Relaxed structures from a DFT study of EtOH adsorbed on bare Ge(100), with buckled dimers (p(2×2))

They can include metastable forms and reference structures, such as a clean host or a free molecule. Learned potentials proposed many of the starting structures, and made any amorphous part.

A slab (C2Ge56H22O), relaxed in r2SCAN+rVV10 with the first 32 atoms held:
81
Lattice="11.3135 0 0 0 11.3135 0 0 0 31" pbc="T T F"
H 3.683 0.842 5.007
H 9.322 0.855 5
H 4.815 1.974 5.007
H 10.459 1.992 5
H 0.855 3.665 5
H 6.498 3.683 5.007
H 1.992 4.802 5
H 7.63 4.815 5.007
H 3.665 6.511 5
H 9.34 6.498 5.007
H 4.802 7.649 5
H 10.472 7.63 5.007
H 0.842 9.34 5.007
H 6.511 9.322 5
H 1.974 10.472 5.007
H 7.649 10.459 5
Ge 2.828 0 5.938
Ge 8.485 0 5.938
Ge 0 2.828 5.938
Ge 5.657 2.828 5.938
Ge 2.828 5.657 5.938
Ge 8.485 5.657 5.938
Ge 0 8.485 5.938
Ge 5.657 8.485 5.938
Ge 1.414 1.414 7.353
Ge 7.071 1.414 7.353
Ge 4.243 4.243 7.353
Ge 9.899 4.243 7.353
Ge 1.414 7.071 7.353
Ge 7.071 7.071 7.353
Ge 4.243 9.899 7.353
Ge 9.899 9.899 7.353
Ge 11.305 0.01 8.762
Ge 8.531 2.787 8.76
Ge 2.783 2.873 8.759
Ge 0.008 5.651 8.758
Ge 5.649 5.666 8.762
Ge 2.873 8.444 8.762
Ge 8.441 8.527 8.762
Ge 5.665 11.296 8.755
Ge 4.22 1.425 10.066
Ge 7.098 4.224 10.081
Ge 9.874 7.087 10.082
Ge 1.435 9.879 10.086
Ge 9.922 1.395 10.264
Ge 1.391 4.27 10.26
Ge 4.264 7.054 10.264
Ge 7.046 9.916 10.264
Ge 5.646 2.819 11.432
Ge 2.82 0.013 11.473
Ge 8.472 5.678 11.473
Ge 11.307 8.487 11.465
Ge 8.474 0.007 11.713
Ge 11.304 2.849 11.722
Ge 2.828 5.661 11.717
Ge 5.655 8.483 11.734
Ge 7.097 1.582 13.039
Ge 4.252 4.086 12.992
Ge 9.86 9.757 13.049
Ge 1.567 1.48 13.068
Ge 9.726 4.218 13.063
Ge 7.228 7.093 13.066
Ge 1.432 7.224 13.059
Ge 4.084 9.88 13.063
Ge 4.963 0.709 13.83
Ge 10.601 6.357 13.841
Ge 0.674 10.656 13.833
Ge 6.317 4.996 13.987
Ge 3.301 2.425 14.639
Ge 2.347 8.965 14.646
Ge 8.047 3.248 14.68
Ge 8.925 8.056 14.669
H 3.745 6.144 15.293
H 4.989 7.348 15.686
O 5.599 5.427 15.931
C 4.524 6.418 16.012
H 5.262 4.583 16.27
C 3.996 6.496 17.419
H 3.215 7.256 17.461
H 3.553 5.545 17.724
H 4.785 6.765 18.12

A slab (C2Ge56H22O), relaxed in r2SCAN+rVV10 with the first 32 atoms held:
81
Lattice="11.3135 0 0 0 11.3135 0 0 0 31" pbc="T T F"
H 3.683 0.842 5.007
H 9.322 0.855 5
H 4.815 1.974 5.007
H 10.459 1.992 5
H 0.855 3.665 5
H 6.498 3.683 5.007
H 1.992 4.802 5
H 7.63 4.815 5.007
H 3.665 6.511 5
H 9.34 6.498 5.007
H 4.802 7.649 5
H 10.472 7.63 5.007
H 0.842 9.34 5.007
H 6.511 9.322 5
H 1.974 10.472 5.007
H 7.649 10.459 5
Ge 2.828 0 5.938
Ge 8.485 0 5.938
Ge 0 2.828 5.938
Ge 5.657 2.828 5.938
Ge 2.828 5.657 5.938
Ge 8.485 5.657 5.938
Ge 0 8.485 5.938
Ge 5.657 8.485 5.938
Ge 1.414 1.414 7.353
Ge 7.071 1.414 7.353
Ge 4.243 4.243 7.353
Ge 9.899 4.243 7.353
Ge 1.414 7.071 7.353
Ge 7.071 7.071 7.353
Ge 4.243 9.899 7.353
Ge 9.899 9.899 7.353
Ge 11.306 0.01 8.761
Ge 8.533 2.787 8.759
Ge 2.782 2.873 8.759
Ge 0.004 5.652 8.759
Ge 5.649 5.667 8.761
Ge 2.875 8.445 8.761
Ge 8.439 8.527 8.762
Ge 5.664 11.294 8.755
Ge 4.218 1.422 10.066
Ge 7.099 4.224 10.078
Ge 9.867 7.084 10.087
Ge 1.437 9.88 10.085
Ge 9.923 1.395 10.263
Ge 1.39 4.271 10.257
Ge 4.267 7.056 10.264
Ge 7.044 9.914 10.266
Ge 5.652 2.814 11.423
Ge 2.82 0.012 11.48
Ge 8.464 5.674 11.484
Ge 11.309 8.485 11.458
Ge 8.473 0.008 11.709
Ge 11.302 2.853 11.721
Ge 2.828 5.663 11.71
Ge 5.655 8.483 11.742
Ge 7.097 1.581 13.037
Ge 4.263 4.091 12.972
Ge 9.869 9.763 13.036
Ge 1.568 1.491 13.071
Ge 9.721 4.211 13.067
Ge 7.229 7.097 13.083
Ge 1.432 7.223 13.052
Ge 4.08 9.874 13.074
Ge 4.965 0.705 13.828
Ge 10.604 6.35 13.831
Ge 0.677 10.665 13.829
Ge 6.312 4.994 14.009
Ge 3.314 2.433 14.624
Ge 2.333 8.963 14.649
Ge 8.047 3.24 14.69
Ge 8.95 8.063 14.66
H 4.032 6.588 15.197
H 6.111 7.845 15.847
H 4.924 4.441 16.025
O 5.452 5.255 15.952
C 4.548 6.397 16.143
C 5.363 7.575 16.594
H 4.702 8.432 16.736
H 3.81 6.098 16.889
H 5.873 7.359 17.533

A slab (C2Ge56H22O), relaxed in r2SCAN+rVV10 with the first 32 atoms held:
81
Lattice="11.3135 0 0 0 11.3135 0 0 0 31" pbc="T T F"
H 3.683 0.842 5.007
H 9.322 0.855 5
H 4.815 1.974 5.007
H 10.459 1.992 5
H 0.855 3.665 5
H 6.498 3.683 5.007
H 1.992 4.802 5
H 7.63 4.815 5.007
H 3.665 6.511 5
H 9.34 6.498 5.007
H 4.802 7.649 5
H 10.472 7.63 5.007
H 0.842 9.34 5.007
H 6.511 9.322 5
H 1.974 10.472 5.007
H 7.649 10.459 5
Ge 2.828 0 5.938
Ge 8.485 0 5.938
Ge 0 2.828 5.938
Ge 5.657 2.828 5.938
Ge 2.828 5.657 5.938
Ge 8.485 5.657 5.938
Ge 0 8.485 5.938
Ge 5.657 8.485 5.938
Ge 1.414 1.414 7.353
Ge 7.071 1.414 7.353
Ge 4.243 4.243 7.353
Ge 9.899 4.243 7.353
Ge 1.414 7.071 7.353
Ge 7.071 7.071 7.353
Ge 4.243 9.899 7.353
Ge 9.899 9.899 7.353
Ge 11.304 0.009 8.761
Ge 8.527 2.786 8.761
Ge 2.783 2.875 8.76
Ge 0.011 5.651 8.758
Ge 5.649 5.665 8.762
Ge 2.873 8.44 8.761
Ge 8.441 8.529 8.761
Ge 5.664 11.302 8.757
Ge 4.226 1.438 10.073
Ge 7.094 4.223 10.085
Ge 9.881 7.091 10.077
Ge 1.436 9.877 10.08
Ge 9.919 1.395 10.262
Ge 1.392 4.269 10.264
Ge 4.261 7.048 10.266
Ge 7.045 9.92 10.261
Ge 2.825 0.009 11.458
Ge 5.639 2.836 11.459
Ge 8.482 5.677 11.46
Ge 11.309 8.491 11.468
Ge 8.471 0.008 11.715
Ge 11.302 2.844 11.719
Ge 2.827 5.656 11.731
Ge 5.656 8.481 11.722
Ge 1.559 1.456 13.047
Ge 7.096 1.582 13.048
Ge 4.228 4.082 13.043
Ge 7.227 7.084 13.039
Ge 4.086 9.876 13.049
Ge 9.729 4.221 13.059
Ge 1.434 7.226 13.065
Ge 9.843 9.747 13.055
Ge 4.962 0.701 13.824
Ge 10.601 6.36 13.843
Ge 0.662 10.641 13.824
Ge 6.309 5.008 13.993
Ge 3.274 2.38 14.647
Ge 2.353 8.97 14.642
Ge 8.044 3.26 14.674
Ge 8.904 8.044 14.663
H 4.774 7.224 15.41
H 3.155 5.345 15.72
O 5.879 5.611 15.968
C 4.83 6.579 16.288
H 5.824 4.846 16.556
C 3.516 5.907 16.583
H 2.774 6.666 16.833
H 5.196 7.17 17.13
H 3.602 5.222 17.432

A slab (C2Ge56H22O), relaxed in r2SCAN+rVV10 with the first 32 atoms held:
81
Lattice="11.3135 0 0 0 11.3135 0 0 0 31" pbc="T T F"
H 3.683 0.842 5.007
H 9.322 0.855 5
H 4.815 1.974 5.007
H 10.459 1.992 5
H 0.855 3.665 5
H 6.498 3.683 5.007
H 1.992 4.802 5
H 7.63 4.815 5.007
H 3.665 6.511 5
H 9.34 6.498 5.007
H 4.802 7.649 5
H 10.472 7.63 5.007
H 0.842 9.34 5.007
H 6.511 9.322 5
H 1.974 10.472 5.007
H 7.649 10.459 5
Ge 2.828 0 5.938
Ge 8.485 0 5.938
Ge 0 2.828 5.938
Ge 5.657 2.828 5.938
Ge 2.828 5.657 5.938
Ge 8.485 5.657 5.938
Ge 0 8.485 5.938
Ge 5.657 8.485 5.938
Ge 1.414 1.414 7.353
Ge 7.071 1.414 7.353
Ge 4.243 4.243 7.353
Ge 9.899 4.243 7.353
Ge 1.414 7.071 7.353
Ge 7.071 7.071 7.353
Ge 4.243 9.899 7.353
Ge 9.899 9.899 7.353
Ge 11.305 0.01 8.762
Ge 8.531 2.787 8.76
Ge 2.783 2.873 8.759
Ge 0.007 5.651 8.758
Ge 5.649 5.666 8.762
Ge 2.873 8.445 8.762
Ge 8.441 8.527 8.762
Ge 5.665 11.296 8.755
Ge 4.219 1.424 10.065
Ge 7.097 4.223 10.081
Ge 9.873 7.086 10.084
Ge 1.434 9.879 10.086
Ge 9.922 1.395 10.264
Ge 1.39 4.27 10.26
Ge 4.264 7.055 10.264
Ge 7.045 9.916 10.264
Ge 5.646 2.817 11.43
Ge 2.819 0.013 11.473
Ge 8.469 5.678 11.476
Ge 11.307 8.486 11.465
Ge 8.474 0.007 11.713
Ge 11.303 2.85 11.722
Ge 2.827 5.661 11.716
Ge 5.655 8.484 11.735
Ge 7.098 1.583 13.039
Ge 4.253 4.086 12.988
Ge 9.861 9.757 13.049
Ge 1.567 1.482 13.068
Ge 9.726 4.219 13.063
Ge 7.226 7.094 13.07
Ge 1.433 7.225 13.06
Ge 4.084 9.881 13.063
Ge 4.965 0.71 13.83
Ge 10.602 6.358 13.842
Ge 0.675 10.657 13.834
Ge 6.316 4.994 13.989
Ge 3.303 2.427 14.637
Ge 2.348 8.966 14.647
Ge 8.048 3.248 14.682
Ge 8.927 8.057 14.67
H 3.765 6.18 15.24
H 5.001 7.342 15.764
O 5.574 5.401 15.931
C 4.508 6.402 16.013
H 5.214 4.552 16.237
C 3.906 6.407 17.391
H 3.135 7.178 17.437
H 3.433 5.448 17.614
H 4.66 6.62 18.149

A slab (C2Ge56H22O), relaxed in r2SCAN+rVV10 with the first 32 atoms held:
81
Lattice="11.3135 0 0 0 11.3135 0 0 0 31" pbc="T T F"
H 3.683 0.842 5.007
H 9.322 0.855 5
H 4.815 1.974 5.007
H 10.459 1.992 5
H 0.855 3.665 5
H 6.498 3.683 5.007
H 1.992 4.802 5
H 7.63 4.815 5.007
H 3.665 6.511 5
H 9.34 6.498 5.007
H 4.802 7.649 5
H 10.472 7.63 5.007
H 0.842 9.34 5.007
H 6.511 9.322 5
H 1.974 10.472 5.007
H 7.649 10.459 5
Ge 2.828 0 5.938
Ge 8.485 0 5.938
Ge 0 2.828 5.938
Ge 5.657 2.828 5.938
Ge 2.828 5.657 5.938
Ge 8.485 5.657 5.938
Ge 0 8.485 5.938
Ge 5.657 8.485 5.938
Ge 1.414 1.414 7.353
Ge 7.071 1.414 7.353
Ge 4.243 4.243 7.353
Ge 9.899 4.243 7.353
Ge 1.414 7.071 7.353
Ge 7.071 7.071 7.353
Ge 4.243 9.899 7.353
Ge 9.899 9.899 7.353
Ge 11.305 0.009 8.76
Ge 8.531 2.784 8.761
Ge 2.783 2.874 8.759
Ge 0.008 5.648 8.759
Ge 5.651 5.662 8.762
Ge 2.875 8.44 8.759
Ge 8.439 8.531 8.759
Ge 5.664 11.304 8.759
Ge 4.215 1.432 10.076
Ge 7.09 4.212 10.085
Ge 9.869 7.087 10.076
Ge 1.432 9.872 10.078
Ge 9.924 1.395 10.264
Ge 1.393 4.267 10.263
Ge 4.266 7.049 10.262
Ge 7.051 9.924 10.263
Ge 2.819 -0.001 11.464
Ge 5.639 2.825 11.466
Ge 8.477 5.659 11.467
Ge 11.305 8.481 11.459
Ge 8.483 0.009 11.721
Ge 11.312 2.836 11.723
Ge 2.832 5.657 11.719
Ge 5.661 8.485 11.718
Ge 4.221 4.096 13.048
Ge 1.445 7.225 13.046
Ge 4.107 9.888 13.045
Ge 1.58 1.468 13.063
Ge 7.109 1.581 13.061
Ge 9.744 4.221 13.061
Ge 7.231 7.105 13.053
Ge 9.869 9.749 13.05
Ge 4.969 0.716 13.837
Ge 10.623 6.358 13.841
Ge 0.685 10.649 13.835
Ge 6.337 4.986 13.892
Ge 2.377 8.962 14.62
Ge 3.284 2.411 14.678
Ge 8.053 3.274 14.688
Ge 8.931 8.05 14.667
H 5.489 5.546 15.663
H 3.303 6.849 15.753
O 3.511 5.975 16.123
H 5.36 7.996 16.08
C 4.848 5.95 16.516
C 5.416 7.29 16.914
H 6.464 7.194 17.201
H 4.949 5.195 17.299
H 4.855 7.703 17.754
